Relaxed crystal structures

Bi2Te3 (R-3m), relaxed in r2SCAN:
{"group": "R-3m", "cell": {"a": 4.418, "c": 32.438}, "sites": [["Bi", "6c", 0, 0, 0.3966], ["Te", "3a", 0, 0, 0], ["Te", "6c", 0, 0, 0.2175]]}

RbNdTe4 (P4/nbm), relaxed in r2SCAN:
{"group": "P4/nbm", "origin": 2, "cell": {"a": 6.981, "c": 9.19}, "sites": [["Rb", "2a", 0.25, 0.25, 0], ["Nd", "2b", 0.25, 0.25, 0.5], ["Te", "8m", 0.1082, 0.8918, 0.2932]]}
